Relaxed structures from a DFT study of an adlayer of CH3 on Hf/N-terminated HfN(100)

They can include metastable forms and reference structures, such as a clean host or a free molecule. Learned potentials proposed many of the starting structures, and made any amorphous part.

A slab (C6H18Hf40N40), relaxed in rev-vdW-DF2 with the first 40 atoms held:
104
Lattice="10.1277 0 0 0 10.1277 0 0 0 25" pbc="T T F"
N 0.01 0 6
Hf 5.074 0 6
N 3.048 1.013 6
Hf 8.112 1.013 6
Hf 1.023 2.026 6
N 6.087 2.026 6
Hf 4.061 3.038 6
N 9.125 3.038 6
N 2.035 4.051 6
Hf 7.099 4.051 6
Hf 0.01 5.064 6
N 5.074 5.064 6
Hf 3.048 6.077 6
N 8.112 6.077 6
N 1.023 7.089 6
Hf 6.087 7.089 6
N 4.061 8.102 6
Hf 9.125 8.102 6
Hf 2.035 9.115 6
N 7.099 9.115 6
Hf 0.01 0 8.265
N 5.074 0 8.265
Hf 3.048 1.013 8.265
N 8.112 1.013 8.265
N 1.023 2.026 8.265
Hf 6.087 2.026 8.265
N 4.061 3.038 8.265
Hf 9.125 3.038 8.265
Hf 2.035 4.051 8.265
N 7.099 4.051 8.265
N 0.01 5.064 8.265
Hf 5.074 5.064 8.265
N 3.048 6.077 8.265
Hf 8.112 6.077 8.265
Hf 1.023 7.089 8.265
N 6.087 7.089 8.265
Hf 4.061 8.102 8.265
N 9.125 8.102 8.265
N 2.035 9.115 8.265
Hf 7.099 9.115 8.265
Hf 5.074 0 10.5
Hf 8.092 1.054 10.506
Hf 1.008 2.08 10.511
Hf 4.07 3.043 10.505
Hf 7.14 4.042 10.519
Hf 0.01 5.064 10.537
Hf 3.008 6.086 10.519
Hf 6.078 7.085 10.505
Hf 9.14 8.048 10.511
Hf 2.056 9.074 10.506
N 0.01 0 10.607
N 3.036 1.013 10.582
N 6.083 2.03 10.576
N 9.131 3.041 10.582
N 2.042 4.057 10.593
N 5.074 5.064 10.597
N 8.105 6.071 10.593
N 1.017 7.086 10.582
N 4.065 8.098 10.576
N 7.112 9.115 10.582
Hf 0.01 0 12.708
N 5.074 0 12.744
Hf 3.055 1.015 12.698
N 4.07 3.04 12.743
Hf 5.074 5.064 12.713
N 6.078 7.088 12.743
Hf 7.093 9.113 12.698
N 8.102 0.998 12.79
N 1.037 2.021 12.791
N 7.092 4.043 12.793
N 0.01 5.064 12.818
N 3.055 6.085 12.793
N 9.11 8.107 12.791
N 2.046 9.13 12.79
Hf 6.074 2.016 13.006
Hf 9.13 3.017 13.006
Hf 2.055 4.046 13.024
Hf 8.093 6.082 13.025
Hf 1.018 7.111 13.006
Hf 4.074 8.111 13.006
C 5.761 1.907 15.232
C 9.202 2.79 15.24
C 2.432 4.007 15.239
C 7.716 6.121 15.24
C 0.946 7.337 15.24
C 4.387 8.222 15.231
H 4.76 1.538 15.526
H 3.442 4.362 15.525
H 6.707 5.766 15.526
H 5.388 8.59 15.526
H 9.498 1.774 15.568
H 0.646 8.352 15.568
H 6.491 1.24 15.726
H 5.874 2.895 15.715
H 2.334 2.997 15.679
H 8.225 2.99 15.71
H 9.927 3.481 15.701
H 0.222 6.644 15.701
H 1.923 7.141 15.71
H 7.815 7.131 15.679
H 4.274 7.233 15.715
H 3.657 8.889 15.726
H 1.718 4.655 15.777
H 8.431 5.473 15.777

A slab (C6H18Hf40N40), relaxed in rev-vdW-DF2 with the first 40 atoms held:
104
Lattice="10.1277 0 0 0 10.1277 0 0 0 25" pbc="T T F"
N 0.01 0 6
Hf 5.074 0 6
N 3.048 1.013 6
Hf 8.112 1.013 6
Hf 1.023 2.026 6
N 6.087 2.026 6
Hf 4.061 3.038 6
N 9.125 3.038 6
N 2.035 4.051 6
Hf 7.099 4.051 6
Hf 0.01 5.064 6
N 5.074 5.064 6
Hf 3.048 6.077 6
N 8.112 6.077 6
N 1.023 7.089 6
Hf 6.087 7.089 6
N 4.061 8.102 6
Hf 9.125 8.102 6
Hf 2.035 9.115 6
N 7.099 9.115 6
Hf 0.01 0 8.265
N 5.074 0 8.265
Hf 3.048 1.013 8.265
N 8.112 1.013 8.265
N 1.023 2.026 8.265
Hf 6.087 2.026 8.265
N 4.061 3.038 8.265
Hf 9.125 3.038 8.265
Hf 2.035 4.051 8.265
N 7.099 4.051 8.265
N 0.01 5.064 8.265
Hf 5.074 5.064 8.265
N 3.048 6.077 8.265
Hf 8.112 6.077 8.265
Hf 1.023 7.089 8.265
N 6.087 7.089 8.265
Hf 4.061 8.102 8.265
N 9.125 8.102 8.265
N 2.035 9.115 8.265
Hf 7.099 9.115 8.265
Hf 5.074 0.001 10.504
Hf 8.138 0.968 10.51
Hf 1.057 2.016 10.517
Hf 4.028 3.049 10.517
Hf 7.075 4.097 10.51
Hf 0.01 5.065 10.504
Hf 3.074 6.032 10.51
Hf 6.121 7.079 10.517
Hf 9.092 8.112 10.517
Hf 2.011 9.161 10.51
N 0.011 0 10.575
N 3.059 1.013 10.58
N 6.092 2.032 10.601
N 9.121 3.032 10.602
N 2.025 4.051 10.583
N 5.075 5.064 10.575
N 8.123 6.077 10.58
N 1.028 7.096 10.601
N 4.057 8.096 10.602
N 7.089 9.115 10.583
N 5.073 0.003 12.732
Hf 6.087 2.024 12.71
Hf 9.126 3.042 12.711
N 0.009 5.067 12.732
Hf 1.024 7.087 12.71
Hf 4.062 8.106 12.711
N 8.109 1.021 12.807
N 1.027 2.022 12.776
N 4.059 3.042 12.788
N 7.104 4.043 12.797
N 3.046 6.085 12.807
N 6.09 7.085 12.776
N 9.123 8.106 12.788
N 2.04 9.107 12.797
Hf 0.009 0 13.014
Hf 3.065 1.002 13.008
Hf 2.016 4.058 13.004
Hf 5.072 5.064 13.014
Hf 8.129 6.066 13.008
Hf 7.08 9.121 13.004
C 3.382 0.892 15.23
C 1.623 4.106 15.221
C 8.445 5.959 15.23
C 6.687 9.17 15.221
C 0.021 0.017 15.257
C 5.085 5.079 15.257
H 0.64 3.683 15.503
H 5.704 8.745 15.503
H 6.697 0.066 15.64
H 4.279 1.444 15.573
H 8.581 4.927 15.604
H 1.635 5.13 15.641
H 9.335 6.522 15.573
H 3.507 9.985 15.602
H 0.211 1.031 15.657
H 5.907 4.473 15.681
H 4.149 4.698 15.693
H 5.23 6.099 15.659
H 0.814 9.505 15.684
H 9.196 9.807 15.693
H 2.526 1.315 15.78
H 2.375 3.528 15.783
H 7.583 6.374 15.778
H 7.44 8.592 15.783

A slab (C6H18Hf40N40), relaxed in rev-vdW-DF2 with the first 40 atoms held:
104
Lattice="10.1277 0 0 0 10.1277 0 0 0 25" pbc="T T F"
N 0.01 0 6
Hf 5.074 0 6
N 3.048 1.013 6
Hf 8.112 1.013 6
Hf 1.023 2.026 6
N 6.087 2.026 6
Hf 4.061 3.038 6
N 9.125 3.038 6
N 2.035 4.051 6
Hf 7.099 4.051 6
Hf 0.01 5.064 6
N 5.074 5.064 6
Hf 3.048 6.077 6
N 8.112 6.077 6
N 1.023 7.089 6
Hf 6.087 7.089 6
N 4.061 8.102 6
Hf 9.125 8.102 6
Hf 2.035 9.115 6
N 7.099 9.115 6
Hf 0.01 0 8.265
N 5.074 0 8.265
Hf 3.048 1.013 8.265
N 8.112 1.013 8.265
N 1.023 2.026 8.265
Hf 6.087 2.026 8.265
N 4.061 3.038 8.265
Hf 9.125 3.038 8.265
Hf 2.035 4.051 8.265
N 7.099 4.051 8.265
N 0.01 5.064 8.265
Hf 5.074 5.064 8.265
N 3.048 6.077 8.265
Hf 8.112 6.077 8.265
Hf 1.023 7.089 8.265
N 6.087 7.089 8.265
Hf 4.061 8.102 8.265
N 9.125 8.102 8.265
N 2.035 9.115 8.265
Hf 7.099 9.115 8.265
Hf 8.074 1.026 10.515
Hf 1.004 2.077 10.502
Hf 4.068 3.034 10.502
Hf 7.135 4.045 10.521
Hf 10.126 5.043 10.518
Hf 3.047 6.075 10.507
Hf 6.094 7.115 10.521
Hf 9.076 8.081 10.513
Hf 2.07 9.1 10.509
Hf 5.108 10.108 10.516
N 0.008 0.002 10.61
N 3.049 1.014 10.582
N 6.079 2.03 10.592
N 9.122 3.029 10.585
N 2.04 4.057 10.577
N 5.085 5.066 10.598
N 8.109 6.072 10.587
N 1.01 7.088 10.583
N 4.066 8.098 10.578
N 7.105 9.119 10.577
Hf 0.013 0.002 12.714
Hf 3.042 1.01 12.7
N 4.05 3.043 12.73
Hf 5.066 5.062 12.715
Hf 1.031 7.101 12.705
N 5.069 0 12.788
N 8.095 1.011 12.76
N 1.045 2.026 12.774
N 7.099 4.049 12.788
N 0.021 5.061 12.789
N 3.054 6.08 12.757
N 6.084 7.08 12.796
N 9.132 8.098 12.795
N 2.028 9.124 12.811
Hf 6.065 2.036 13.017
Hf 9.137 3.014 12.995
Hf 2.052 4.055 13.003
Hf 8.12 6.068 13.028
Hf 4.045 8.103 13.013
Hf 7.11 9.12 13.005
C 5.665 2.313 15.217
C 9.311 2.563 15.198
C 2.352 4.202 15.23
C 7.2 9.212 15.241
C 8.184 5.941 15.263
C 3.859 8.016 15.254
H 9.577 1.508 15.415
H 5.542 3.376 15.505
H 3.325 4.637 15.523
H 4.736 1.811 15.553
H 8.659 5.019 15.634
H 2.858 7.708 15.608
H 8.208 9.45 15.632
H 8.366 2.744 15.736
H 2.29 3.223 15.741
H 10.085 3.175 15.69
H 1.581 4.843 15.698
H 7.17 5.969 15.706
H 8.732 6.79 15.71
H 4.575 7.307 15.709
H 6.911 8.25 15.694
H 4.072 8.995 15.722
H 6.52 9.971 15.657
H 6.476 1.918 15.85

A slab (C8H24Hf40N40), relaxed in rev-vdW-DF2 with the first 40 atoms held:
112
Lattice="10.1277 0 0 0 10.1277 0 0 0 25" pbc="T T F"
N 0.01 0 6
Hf 5.074 0 6
N 3.048 1.013 6
Hf 8.112 1.013 6
Hf 1.023 2.026 6
N 6.087 2.026 6
Hf 4.061 3.038 6
N 9.125 3.038 6
N 2.035 4.051 6
Hf 7.099 4.051 6
Hf 0.01 5.064 6
N 5.074 5.064 6
Hf 3.048 6.077 6
N 8.112 6.077 6
N 1.023 7.089 6
Hf 6.087 7.089 6
N 4.061 8.102 6
Hf 9.125 8.102 6
Hf 2.035 9.115 6
N 7.099 9.115 6
Hf 0.01 0 8.265
N 5.074 0 8.265
Hf 3.048 1.013 8.265
N 8.112 1.013 8.265
N 1.023 2.026 8.265
Hf 6.087 2.026 8.265
N 4.061 3.038 8.265
Hf 9.125 3.038 8.265
Hf 2.035 4.051 8.265
N 7.099 4.051 8.265
N 0.01 5.064 8.265
Hf 5.074 5.064 8.265
N 3.048 6.077 8.265
Hf 8.112 6.077 8.265
Hf 1.023 7.089 8.265
N 6.087 7.089 8.265
Hf 4.061 8.102 8.265
N 9.125 8.102 8.265
N 2.035 9.115 8.265
Hf 7.099 9.115 8.265
Hf 5.036 0.01 10.505
Hf 8.122 1.051 10.505
Hf 1.012 1.988 10.505
Hf 4.099 3.027 10.505
Hf 7.099 4.051 10.515
Hf 10.1 5.075 10.505
Hf 3.059 6.115 10.505
Hf 6.077 7.051 10.505
Hf 9.163 8.092 10.505
Hf 2.035 9.115 10.515
N 3.041 1.019 10.593
N 6.093 2.019 10.594
N 9.131 3.046 10.594
N 2.036 4.051 10.645
N 5.068 5.057 10.594
N 8.106 6.083 10.594
N 1.03 7.083 10.593
N 4.068 8.108 10.594
N 7.099 9.115 10.644
N 0.003 10.122 10.594
N 5.071 0.009 12.736
N 8.121 1.016 12.736
N 1.01 2.024 12.741
N 4.063 3.026 12.741
Hf 2.036 4.051 12.736
N 0.008 5.077 12.741
N 3.061 6.079 12.741
N 6.078 7.086 12.736
N 9.128 8.093 12.736
Hf 7.099 9.115 12.736
N 7.099 4.051 12.792
N 2.036 9.115 12.792
Hf 3.039 1.032 13.008
Hf 6.099 2.01 13.011
Hf 9.144 3.048 13.008
Hf 5.055 5.055 13.008
Hf 8.1 6.093 13.011
Hf 1.032 7.07 13.008
Hf 4.077 8.115 13.012
Hf 10.122 10.115 13.012
C 2.797 1.36 15.213
C 6.346 1.638 15.208
C 9.476 3.289 15.212
C 4.723 4.813 15.212
C 7.854 6.464 15.208
C 1.274 6.742 15.213
C 4.451 8.36 15.208
C 9.748 9.869 15.208
H 6.229 0.576 15.494
H 2.202 2.251 15.487
H 0.241 3.882 15.485
H 3.831 4.219 15.486
H 1.869 5.851 15.487
H 7.971 7.527 15.494
H 5.513 8.237 15.493
H 8.686 9.993 15.494
H 7.332 1.953 15.581
H 6.867 6.15 15.581
H 10.056 8.88 15.581
H 4.143 9.349 15.581
H 2.278 0.503 15.675
H 3.764 1.456 15.729
H 9.571 2.322 15.729
H 8.622 3.812 15.676
H 5.578 4.291 15.676
H 4.628 5.78 15.729
H 0.307 6.646 15.729
H 1.794 7.599 15.675
H 0.175 0.486 15.801
H 5.597 2.188 15.801
H 8.602 5.914 15.8
H 3.897 7.616 15.801

A slab (C8H24Hf40N40), relaxed in rev-vdW-DF2 with the first 40 atoms held:
112
Lattice="10.1277 0 0 0 10.1277 0 0 0 25" pbc="T T F"
N 0.01 0 6
Hf 5.074 0 6
N 3.048 1.013 6
Hf 8.112 1.013 6
Hf 1.023 2.026 6
N 6.087 2.026 6
Hf 4.061 3.038 6
N 9.125 3.038 6
N 2.035 4.051 6
Hf 7.099 4.051 6
Hf 0.01 5.064 6
N 5.074 5.064 6
Hf 3.048 6.077 6
N 8.112 6.077 6
N 1.023 7.089 6
Hf 6.087 7.089 6
N 4.061 8.102 6
Hf 9.125 8.102 6
Hf 2.035 9.115 6
N 7.099 9.115 6
Hf 0.01 0 8.265
N 5.074 0 8.265
Hf 3.048 1.013 8.265
N 8.112 1.013 8.265
N 1.023 2.026 8.265
Hf 6.087 2.026 8.265
N 4.061 3.038 8.265
Hf 9.125 3.038 8.265
Hf 2.035 4.051 8.265
N 7.099 4.051 8.265
N 0.01 5.064 8.265
Hf 5.074 5.064 8.265
N 3.048 6.077 8.265
Hf 8.112 6.077 8.265
Hf 1.023 7.089 8.265
N 6.087 7.089 8.265
Hf 4.061 8.102 8.265
N 9.125 8.102 8.265
N 2.035 9.115 8.265
Hf 7.099 9.115 8.265
Hf 5.085 0.038 10.505
Hf 8.102 0.975 10.505
Hf 1.061 2.016 10.505
Hf 4.061 3.038 10.515
Hf 7.061 4.061 10.505
Hf 0.02 5.102 10.505
Hf 3.037 6.039 10.505
Hf 6.124 7.078 10.505
Hf 9.125 8.102 10.515
Hf 1.998 9.126 10.505
N 0.004 0.007 10.594
N 3.056 1.007 10.593
N 6.093 2.032 10.594
N 9.125 3.038 10.646
N 2.029 4.045 10.594
N 5.067 5.07 10.593
N 8.118 6.07 10.594
N 1.029 7.097 10.594
N 4.061 8.102 10.644
N 7.093 9.108 10.594
N 5.087 0.002 12.741
N 8.103 1.009 12.736
N 1.026 2.016 12.736
Hf 9.125 3.038 12.738
N 7.096 4.06 12.736
N 0.019 5.068 12.735
N 3.035 6.075 12.741
N 6.088 7.076 12.741
Hf 4.061 8.102 12.736
N 2.034 9.128 12.741
N 4.061 3.038 12.791
N 9.125 8.102 12.791
Hf 10.126 0.016 13.011
Hf 3.058 0.994 13.008
Hf 6.103 2.038 13.011
Hf 2.019 4.039 13.01
Hf 5.064 5.083 13.008
Hf 8.124 6.06 13.01
Hf 1.042 7.099 13.008
Hf 7.081 9.105 13.008
C 9.88 0.392 15.207
C 3.311 0.673 15.212
C 6.481 2.282 15.206
C 1.638 3.793 15.205
C 4.809 5.403 15.212
C 8.369 5.685 15.206
C 1.368 7.352 15.212
C 6.756 8.851 15.212
H 9.944 1.461 15.487
H 7.55 2.211 15.486
H 0.569 3.861 15.483
H 8.311 4.616 15.487
H 4.239 6.311 15.487
H 2.279 7.918 15.484
H 5.847 8.282 15.485
H 3.884 9.895 15.486
H 8.914 0.03 15.589
H 1.995 2.824 15.588
H 6.126 3.251 15.589
H 9.334 6.053 15.59
H 2.348 0.607 15.739
H 3.86 1.517 15.664
H 4.257 4.56 15.663
H 5.772 5.465 15.741
H 1.428 6.388 15.739
H 0.53 7.908 15.665
H 7.596 8.299 15.665
H 6.693 9.815 15.739
H 5.969 1.505 15.797
H 2.147 4.571 15.797
H 7.585 6.188 15.795
H 0.533 10.014 15.797

A slab (C8H24Hf40N40), relaxed in rev-vdW-DF2 with the first 40 atoms held:
112
Lattice="10.1277 0 0 0 10.1277 0 0 0 25" pbc="T T F"
N 0.01 0 6
Hf 5.074 0 6
N 3.048 1.013 6
Hf 8.112 1.013 6
Hf 1.023 2.026 6
N 6.087 2.026 6
Hf 4.061 3.038 6
N 9.125 3.038 6
N 2.035 4.051 6
Hf 7.099 4.051 6
Hf 0.01 5.064 6
N 5.074 5.064 6
Hf 3.048 6.077 6
N 8.112 6.077 6
N 1.023 7.089 6
Hf 6.087 7.089 6
N 4.061 8.102 6
Hf 9.125 8.102 6
Hf 2.035 9.115 6
N 7.099 9.115 6
Hf 0.01 0 8.265
N 5.074 0 8.265
Hf 3.048 1.013 8.265
N 8.112 1.013 8.265
N 1.023 2.026 8.265
Hf 6.087 2.026 8.265
N 4.061 3.038 8.265
Hf 9.125 3.038 8.265
Hf 2.035 4.051 8.265
N 7.099 4.051 8.265
N 0.01 5.064 8.265
Hf 5.074 5.064 8.265
N 3.048 6.077 8.265
Hf 8.112 6.077 8.265
Hf 1.023 7.089 8.265
N 6.087 7.089 8.265
Hf 4.061 8.102 8.265
N 9.125 8.102 8.265
N 2.035 9.115 8.265
Hf 7.099 9.115 8.265
Hf 5.084 0.03 10.501
Hf 8.091 0.978 10.505
Hf 1.067 2.024 10.505
Hf 4.065 3.039 10.512
Hf 7.075 4.055 10.512
Hf 0.016 5.088 10.509
Hf 3.035 6.04 10.503
Hf 6.127 7.074 10.506
Hf 9.12 8.092 10.514
Hf 2.008 9.122 10.502
N 0.004 0.01 10.641
N 3.058 1.005 10.592
N 6.088 2.031 10.586
N 2.033 4.049 10.58
N 5.071 5.068 10.612
N 8.119 6.065 10.6
N 1.024 7.093 10.594
N 4.062 8.101 10.642
N 7.095 9.105 10.579
N 9.129 3.028 10.669
N 8.051 0.994 12.705
N 1.083 2.04 12.707
N 7.103 4.043 12.745
N 0.02 5.054 12.742
N 3.023 6.082 12.733
N 6.104 7.084 12.733
Hf 4.062 8.092 12.736
N 2.041 9.12 12.729
N 5.085 10.117 12.742
N 4.059 3.043 12.783
Hf 9.144 2.988 12.794
N 9.119 8.1 12.78
Hf 0.001 0.025 12.957
Hf 3.058 0.995 13.001
Hf 6.097 2.034 13
Hf 2.023 4.046 12.996
Hf 5.067 5.082 13.004
Hf 8.13 6.039 13.02
Hf 1.03 7.112 12.997
Hf 7.085 9.102 12.994
C 9.758 1.049 14.988
H 9.324 2.08 15.072
C 3.187 0.549 15.205
C 6.172 2.347 15.217
C 1.801 4.011 15.224
C 8.308 5.602 15.22
C 4.809 5.731 15.152
C 1.101 7.566 15.199
C 6.954 8.989 15.229
H 4.298 6.708 15.29
H 4.029 10.001 15.448
H 5.711 3.297 15.537
H 9.316 5.263 15.509
H 0.621 8.521 15.488
H 2.286 0.068 15.617
H 9.032 0.446 15.56
H 0.564 1.127 15.567
H 7.195 2.35 15.632
H 0.835 3.621 15.59
H 7.607 4.821 15.558
H 2.134 7.629 15.589
H 6.147 8.324 15.588
H 5.623 1.551 15.744
H 2.579 3.38 15.687
H 1.914 5.018 15.656
H 4.19 5.018 15.724
H 5.771 5.827 15.679
H 7.888 8.589 15.662
H 6.787 9.972 15.695
H 3.361 1.46 15.803
H 8.096 6.495 15.833
H 0.588 6.788 15.788

A slab (C8H24Hf40N40), relaxed in rev-vdW-DF2 with the first 40 atoms held:
112
Lattice="10.1277 0 0 0 10.1277 0 0 0 25" pbc="T T F"
N 0.01 0 6
Hf 5.074 0 6
N 3.048 1.013 6
Hf 8.112 1.013 6
Hf 1.023 2.026 6
N 6.087 2.026 6
Hf 4.061 3.038 6
N 9.125 3.038 6
N 2.035 4.051 6
Hf 7.099 4.051 6
Hf 0.01 5.064 6
N 5.074 5.064 6
Hf 3.048 6.077 6
N 8.112 6.077 6
N 1.023 7.089 6
Hf 6.087 7.089 6
N 4.061 8.102 6
Hf 9.125 8.102 6
Hf 2.035 9.115 6
N 7.099 9.115 6
Hf 0.01 0 8.265
N 5.074 0 8.265
Hf 3.048 1.013 8.265
N 8.112 1.013 8.265
N 1.023 2.026 8.265
Hf 6.087 2.026 8.265
N 4.061 3.038 8.265
Hf 9.125 3.038 8.265
Hf 2.035 4.051 8.265
N 7.099 4.051 8.265
N 0.01 5.064 8.265
Hf 5.074 5.064 8.265
N 3.048 6.077 8.265
Hf 8.112 6.077 8.265
Hf 1.023 7.089 8.265
N 6.087 7.089 8.265
Hf 4.061 8.102 8.265
N 9.125 8.102 8.265
N 2.035 9.115 8.265
Hf 7.099 9.115 8.265
Hf 8.147 0.992 10.505
Hf 1.033 2.021 10.514
Hf 4.037 3.044 10.509
Hf 7.1 4.096 10.505
Hf 0.003 5.036 10.502
Hf 3.085 6.063 10.503
Hf 6.086 7.094 10.512
Hf 9.094 8.113 10.5
Hf 2.052 9.155 10.506
Hf 5.07 10.104 10.513
N 3.06 1.02 10.6
N 9.114 3.032 10.641
N 2.032 4.052 10.594
N 5.075 5.061 10.581
N 8.12 6.087 10.591
N 1.024 7.09 10.641
N 4.057 8.099 10.611
N 7.094 9.116 10.585
N 0.02 10.123 10.579
N 6.097 2.03 10.669
N 5.082 0.003 12.745
N 8.131 0.951 12.704
N 4.071 3.048 12.743
N 7.085 4.112 12.707
N 0.004 5.069 12.728
N 3.042 6.053 12.735
Hf 1.031 7.09 12.734
N 9.135 8.113 12.741
N 2.042 9.131 12.734
N 1.026 2.02 12.78
Hf 6.137 2.045 12.795
N 6.082 7.088 12.783
Hf 3.086 1.031 13.021
Hf 9.1 3.029 12.956
Hf 2.012 4.059 12.997
Hf 5.079 5.052 12.997
Hf 8.129 6.086 13
Hf 4.043 8.095 13.005
Hf 7.092 9.126 13
Hf 0.023 10.113 12.994
C 8.072 2.658 14.986
H 7.042 2.224 15.071
C 3.519 1.212 15.221
C 1.556 4.139 15.199
C 5.116 4.822 15.224
C 8.575 6.218 15.204
C 3.419 7.843 15.16
C 6.787 9.208 15.218
C 0.141 9.985 15.229
H 2.442 7.333 15.306
H 9.26 7.054 15.445
H 3.826 2.228 15.514
H 0.604 3.653 15.488
H 5.835 8.753 15.541
H 6.791 0.104 15.632
H 4.322 0.533 15.554
H 8.676 1.932 15.556
H 7.996 3.591 15.565
H 5.488 3.849 15.586
H 1.482 5.175 15.582
H 9.046 5.314 15.62
H 0.812 9.182 15.587
H 0.536 0.794 15.661
H 4.111 4.952 15.658
H 5.762 5.587 15.688
H 4.137 7.225 15.724
H 7.582 8.656 15.744
H 3.329 8.806 15.685
H 9.288 9.81 15.697
H 2.634 0.969 15.834
H 2.336 3.638 15.794
H 7.665 6.405 15.8

A slab (C9H27Hf40N40), relaxed in rev-vdW-DF2 with the first 40 atoms held:
116
Lattice="10.1277 0 0 0 10.1277 0 0 0 25" pbc="T T F"
N 0.01 0 6
Hf 5.074 0 6
N 3.048 1.013 6
Hf 8.112 1.013 6
Hf 1.023 2.026 6
N 6.087 2.026 6
Hf 4.061 3.038 6
N 9.125 3.038 6
N 2.035 4.051 6
Hf 7.099 4.051 6
Hf 0.01 5.064 6
N 5.074 5.064 6
Hf 3.048 6.077 6
N 8.112 6.077 6
N 1.023 7.089 6
Hf 6.087 7.089 6
N 4.061 8.102 6
Hf 9.125 8.102 6
Hf 2.035 9.115 6
N 7.099 9.115 6
Hf 0.01 0 8.265
N 5.074 0 8.265
Hf 3.048 1.013 8.265
N 8.112 1.013 8.265
N 1.023 2.026 8.265
Hf 6.087 2.026 8.265
N 4.061 3.038 8.265
Hf 9.125 3.038 8.265
Hf 2.035 4.051 8.265
N 7.099 4.051 8.265
N 0.01 5.064 8.265
Hf 5.074 5.064 8.265
N 3.048 6.077 8.265
Hf 8.112 6.077 8.265
Hf 1.023 7.089 8.265
N 6.087 7.089 8.265
Hf 4.061 8.102 8.265
N 9.125 8.102 8.265
N 2.035 9.115 8.265
Hf 7.099 9.115 8.265
Hf 5.093 0 10.513
Hf 8.107 1.006 10.511
Hf 0.995 2.034 10.51
Hf 4.07 3.067 10.514
Hf 7.098 4.051 10.509
Hf 0.001 5.036 10.512
Hf 3.077 6.067 10.511
Hf 6.091 7.097 10.511
Hf 9.105 8.102 10.513
Hf 2.036 9.116 10.512
N 6.083 2.028 10.593
N 9.111 3.03 10.576
N 5.088 5.073 10.579
N 8.113 6.074 10.59
N 4.062 8.113 10.592
N 7.101 9.116 10.587
N 0.009 10.115 10.594
N 3.044 1.028 10.673
N 2.034 4.051 10.651
N 1.028 7.075 10.671
N 5.069 0.016 12.744
N 8.104 1.001 12.747
N 0.954 1.992 12.693
N 4.107 3.084 12.695
N 10.085 5.021 12.696
N 3.116 6.106 12.699
N 9.134 8.079 12.743
N 2.038 9.116 12.723
N 7.098 4.048 12.762
N 6.096 7.113 12.765
Hf 3.012 1.107 12.861
Hf 1.057 7 12.857
Hf 6.066 2.027 13.026
Hf 9.113 3.008 12.96
Hf 5.082 5.09 12.97
Hf 8.128 6.072 13.019
Hf 4.045 8.155 13.003
Hf 7.102 9.116 13.007
Hf 0.026 10.075 13.013
Hf 2.033 4.052 13.152
C 2.466 2.567 14.965
C 1.573 5.534 14.964
H 2.94 1.561 15.114
H 1.174 6.575 15.097
C 5.714 1.905 15.228
C 9.111 2.847 15.203
C 5.131 5.197 15.214
C 8.364 6.155 15.235
C 3.723 8.463 15.21
C 7.233 9.225 15.225
C 0.394 9.712 15.204
H 0.531 8.637 15.435
H 1.492 2.457 15.458
H 2.534 5.589 15.496
H 3.637 9.533 15.484
H 1.294 0.078 15.605
H 7.505 0.104 15.569
H 5.202 0.985 15.553
H 9.201 1.808 15.554
H 5.152 2.755 15.632
H 3.12 3.184 15.598
H 8.139 3.216 15.57
H 6.055 4.72 15.579
H 0.854 4.964 15.569
H 5.163 6.241 15.56
H 9.152 6.836 15.595
H 2.808 7.991 15.603
H 7.984 8.538 15.63
H 9.875 3.426 15.741
H 8.564 5.174 15.686
H 7.423 6.52 15.676
H 6.276 8.98 15.712
H 6.682 1.9 15.754
H 4.304 4.718 15.757
H 4.554 8.074 15.819
H 9.676 10.03 15.832
